Relaxed crystal structures

V36Rh17AlC18 (P-6m2), relaxed in r2SCAN:
{"group": "P-6m2", "cell": {"a": 8.57, "c": 12.892}, "sites": [["V", "2g", 0, 0, 0.3378], ["V", "2h", "1/3", "2/3", 0.3377], ["V", "2i", "2/3", "1/3", 0.3391], ["V", "6n", 0.1111, 0.8889, 0.162], ["V", "6n", 0.4447, 0.5553, 0.1618], ["V", "6n", 0.7791, 0.2209, 0.1645], ["V", "12o", 0.0006, 0.3335, 0.3387], ["Rh", "1a", 0, 0, 0], ["Rh", "1c", "1/3", "2/3", 0], ["Rh", "3k", 0.1109, 0.8891, 0.5], ["Rh", "3k", 0.4443, 0.5557, 0.5], ["Rh", "3k", 0.7781, 0.2219, 0.5], ["Rh", "6l", 0.335, 0.0013, 0], ["Al", "1e", "2/3", "1/3", 0], ["C", "6n", 0.2222, 0.7778, 0.2499], ["C", "6n", 0.5558, 0.4442, 0.2508], ["C", "6n", 0.8889, 0.1111, 0.2507]]}

V36CrRh17C18 (P-6m2), relaxed in r2SCAN:
{"group": "P-6m2", "cell": {"a": 8.561, "c": 12.901}, "sites": [["V", "2g", 0, 0, 0.3391], ["V", "2h", "1/3", "2/3", 0.3379], ["V", "2i", "2/3", "1/3", 0.3376], ["V", "6n", 0.1116, 0.8884, 0.1638], ["V", "6n", 0.4443, 0.5557, 0.1619], ["V", "6n", 0.7784, 0.2216, 0.1618], ["V", "12o", 0.334, 0.0001, 0.3387], ["Cr", "1a", 0, 0, 0], ["Rh", "1c", "1/3", "2/3", 0], ["Rh", "1e", "2/3", "1/3", 0], ["Rh", "3k", 0.1114, 0.8886, 0.5], ["Rh", "3k", 0.4442, 0.5558, 0.5], ["Rh", "3k", 0.7775, 0.2225, 0.5], ["Rh", "6l", 0.3307, 0.0005, 0], ["C", "6n", 0.2222, 0.7778, 0.2504], ["C", "6n", 0.5556, 0.4444, 0.2497], ["C", "6n", 0.889, 0.111, 0.2511]]}

V36CrRh17C18 (P-6m2), relaxed in PBEsol:
{"group": "P-6m2", "cell": {"a": 8.495, "c": 12.831}, "sites": [["V", "2g", 0, 0, 0.3381], ["V", "2h", "1/3", "2/3", 0.3372], ["V", "2i", "2/3", "1/3", 0.3378], ["V", "6n", 0.1101, 0.8899, 0.1611], ["V", "6n", 0.4444, 0.5556, 0.1614], ["V", "6n", 0.7781, 0.2219, 0.1621], ["V", "12o", 0.0004, 0.3339, 0.3381], ["Cr", "1a", 0, 0, 0], ["Rh", "1c", "1/3", "2/3", 0], ["Rh", "1e", "2/3", "1/3", 0], ["Rh", "3k", 0.1113, 0.8887, 0.5], ["Rh", "3k", 0.444, 0.556, 0.5], ["Rh", "3k", 0.7776, 0.2224, 0.5], ["Rh", "6l", 0.3296, 0.0015, 0], ["C", "6n", 0.2219, 0.7781, 0.2492], ["C", "6n", 0.5555, 0.4445, 0.2498], ["C", "6n", 0.8891, 0.1109, 0.2503]]}

V36CrRh17C18 (P-6m2), no spin, relaxed in r2SCAN:
{"group": "P-6m2", "cell": {"a": 8.557, "c": 12.872}, "sites": [["V", "2g", 0, 0, 0.3383], ["V", "2h", "1/3", "2/3", 0.3375], ["V", "2i", "2/3", "1/3", 0.338], ["V", "6n", 0.11, 0.89, 0.1608], ["V", "6n", 0.4443, 0.5557, 0.1613], ["V", "6n", 0.7781, 0.2219, 0.1619], ["V", "12o", 0.3334, -0.0005, 0.3383], ["Cr", "1a", 0, 0, 0], ["Rh", "1c", "1/3", "2/3", 0], ["Rh", "1e", "2/3", "1/3", 0], ["Rh", "3k", 0.1113, 0.8887, 0.5], ["Rh", "3k", 0.444, 0.556, 0.5], ["Rh", "3k", 0.7777, 0.2223, 0.5], ["Rh", "6l", 0.3295, 0.0018, 0], ["C", "6n", 0.2219, 0.7781, 0.2492], ["C", "6n", 0.5555, 0.4445, 0.2498], ["C", "6n", 0.8891, 0.1109, 0.2503]]}

V36Rh17GeC18 (P-6m2), relaxed in r2SCAN:
{"group": "P-6m2", "cell": {"a": 8.576, "c": 12.867}, "sites": [["V", "2g", 0, 0, 0.3372], ["V", "2h", "1/3", "2/3", 0.3384], ["V", "2i", "2/3", "1/3", 0.3382], ["V", "6n", 0.1112, 0.8888, 0.1619], ["V", "6n", 0.4441, 0.5559, 0.1623], ["V", "6n", 0.779, 0.221, 0.1629], ["V", "12o", 0.3333, 0.0001, 0.3384], ["Rh", "1a", 0, 0, 0], ["Rh", "1c", "1/3", "2/3", 0], ["Rh", "3k", 0.1108, 0.8892, 0.5], ["Rh", "3k", 0.4446, 0.5554, 0.5], ["Rh", "3k", 0.7778, 0.2222, 0.5], ["Rh", "6l", 0.0017, 0.3344, 0], ["Ge", "1e", "2/3", "1/3", 0], ["C", "6n", 0.2221, 0.7779, 0.2505], ["C", "6n", 0.5558, 0.4442, 0.2498], ["C", "6n", 0.8888, 0.1112, 0.2502]]}

V36Rh17SiC18 (P-6m2), relaxed in r2SCAN:
{"group": "P-6m2", "cell": {"a": 8.568, "c": 12.863}, "sites": [["V", "2g", 0, 0, 0.3369], ["V", "2h", "1/3", "2/3", 0.3384], ["V", "2i", "2/3", "1/3", 0.3384], ["V", "6n", 0.1112, 0.8888, 0.1615], ["V", "6n", 0.4442, 0.5558, 0.1622], ["V", "6n", 0.7782, 0.2218, 0.1623], ["V", "12o", 0.3331, 0.0002, 0.3382], ["Rh", "1a", 0, 0, 0], ["Rh", "1c", "1/3", "2/3", 0], ["Rh", "3k", 0.1106, 0.8894, 0.5], ["Rh", "3k", 0.4446, 0.5554, 0.5], ["Rh", "3k", 0.7779, 0.2221, 0.5], ["Rh", "6l", 0.3356, 0.0008, 0], ["Si", "1e", "2/3", "1/3", 0], ["C", "6n", 0.2221, 0.7779, 0.2503], ["C", "6n", 0.5558, 0.4442, 0.2499], ["C", "6n", 0.8887, 0.1113, 0.2496]]}

V36Rh17IrC18 (P-6m2), relaxed in r2SCAN:
{"group": "P-6m2", "cell": {"a": 8.561, "c": 12.887}, "sites": [["V", "2g", 0, 0, 0.3379], ["V", "2h", "1/3", "2/3", 0.3384], ["V", "2i", "2/3", "1/3", 0.3384], ["V", "6n", 0.1111, 0.8889, 0.1618], ["V", "6n", 0.4443, 0.5557, 0.1623], ["V", "6n", 0.7774, 0.2226, 0.1622], ["V", "12o", 0, 0.3331, 0.3383], ["Rh", "1a", 0, 0, 0], ["Rh", "1c", "1/3", "2/3", 0], ["Rh", "3k", 0.111, 0.889, 0.5], ["Rh", "3k", 0.4444, 0.5556, 0.5], ["Rh", "3k", 0.7779, 0.2221, 0.5], ["Rh", "6l", 0.3347, 0.0005, 0], ["Ir", "1e", "2/3", "1/3", 0], ["C", "6n", 0.2222, 0.7778, 0.2502], ["C", "6n", 0.5555, 0.4445, 0.2503], ["C", "6n", 0.889, 0.111, 0.25]]}

V36MoRh17C18 (P-6m2), relaxed in r2SCAN:
{"group": "P-6m2", "cell": {"a": 8.563, "c": 12.906}, "sites": [["V", "2g", 0, 0, 0.3394], ["V", "2h", "1/3", "2/3", 0.338], ["V", "2i", "2/3", "1/3", 0.3376], ["V", "6n", 0.1109, 0.8891, 0.1635], ["V", "6n", 0.4444, 0.5556, 0.1618], ["V", "6n", 0.7784, 0.2216, 0.162], ["V", "12o", 0.3341, 0, 0.3388], ["Mo", "1a", 0, 0, 0], ["Rh", "1c", "1/3", "2/3", 0], ["Rh", "1e", "2/3", "1/3", 0], ["Rh", "3k", 0.1116, 0.8884, 0.5], ["Rh", "3k", 0.4441, 0.5559, 0.5], ["Rh", "3k", 0.7774, 0.2226, 0.5], ["Rh", "6l", 0.3309, 0.0014, 0], ["C", "6n", 0.2223, 0.7777, 0.2504], ["C", "6n", 0.5556, 0.4444, 0.2498], ["C", "6n", 0.8891, 0.1109, 0.2514]]}

V36Rh17PdC18 (P-6m2), relaxed in r2SCAN:
{"group": "P-6m2", "cell": {"a": 8.571, "c": 12.878}, "sites": [["V", "2g", 0, 0, 0.338], ["V", "2h", "1/3", "2/3", 0.3385], ["V", "2i", "2/3", "1/3", 0.3382], ["V", "6n", 0.2222, 0.7778, 0.1622], ["V", "6n", 0.5545, 0.4455, 0.1628], ["V", "6n", 0.8889, 0.1111, 0.1617], ["V", "12o", 0.3332, 0.0002, 0.3383], ["Rh", "1a", 0, 0, 0], ["Rh", "1c", "1/3", "2/3", 0], ["Rh", "3k", 0.2221, 0.7779, 0.5], ["Rh", "3k", 0.5556, 0.4444, 0.5], ["Rh", "3k", 0.8889, 0.1111, 0.5], ["Rh", "6l", 0.0017, 0.334, 0], ["Pd", "1e", "2/3", "1/3", 0], ["C", "6n", 0.1111, 0.8889, 0.2501], ["C", "6n", 0.4443, 0.5557, 0.2505], ["C", "6n", 0.7778, 0.2222, 0.25]]}

MgV36Rh17C18 (P-6m2), relaxed in r2SCAN:
{"group": "P-6m2", "cell": {"a": 8.577, "c": 12.909}, "sites": [["Mg", "1a", 0, 0, 0], ["V", "2g", 0, 0, 0.3391], ["V", "2h", "1/3", "2/3", 0.3371], ["V", "2i", "2/3", "1/3", 0.3388], ["V", "6n", 0.2215, 0.7785, 0.1616], ["V", "6n", 0.5556, 0.4444, 0.1625], ["V", "6n", 0.886, 0.114, 0.1659], ["V", "12o", 0.0008, 0.3344, 0.3391], ["Rh", "1c", "1/3", "2/3", 0], ["Rh", "1e", "2/3", "1/3", 0], ["Rh", "3k", 0.2225, 0.7775, 0.5], ["Rh", "3k", 0.5556, 0.4444, 0.5], ["Rh", "3k", 0.8887, 0.1113, 0.5], ["Rh", "6l", 0.3341, 0.0007, 0], ["C", "6n", 0.1109, 0.8891, 0.2511], ["C", "6n", 0.4444, 0.5556, 0.2498], ["C", "6n", 0.7776, 0.2224, 0.2517]]}

V36Rh17C18Sb (P-6m2), relaxed in r2SCAN:
{"group": "P-6m2", "cell": {"a": 8.585, "c": 12.921}, "sites": [["V", "2g", 0, 0, 0.3378], ["V", "2h", "1/3", "2/3", 0.3382], ["V", "2i", "2/3", "1/3", 0.3394], ["V", "6n", 0.1111, 0.8889, 0.1628], ["V", "6n", 0.4443, 0.5557, 0.1629], ["V", "6n", 0.7805, 0.2195, 0.1669], ["V", "12o", 0.0007, 0.3338, 0.3393], ["Rh", "1a", 0, 0, 0], ["Rh", "1c", "1/3", "2/3", 0], ["Rh", "3k", 0.1108, 0.8892, 0.5], ["Rh", "3k", 0.4442, 0.5558, 0.5], ["Rh", "3k", 0.7781, 0.2219, 0.5], ["Rh", "6l", 0.0041, 0.3343, 0], ["C", "6n", 0.2222, 0.7778, 0.2509], ["C", "6n", 0.5557, 0.4443, 0.2513], ["C", "6n", 0.8894, 0.1106, 0.252], ["Sb", "1e", "2/3", "1/3", 0]]}
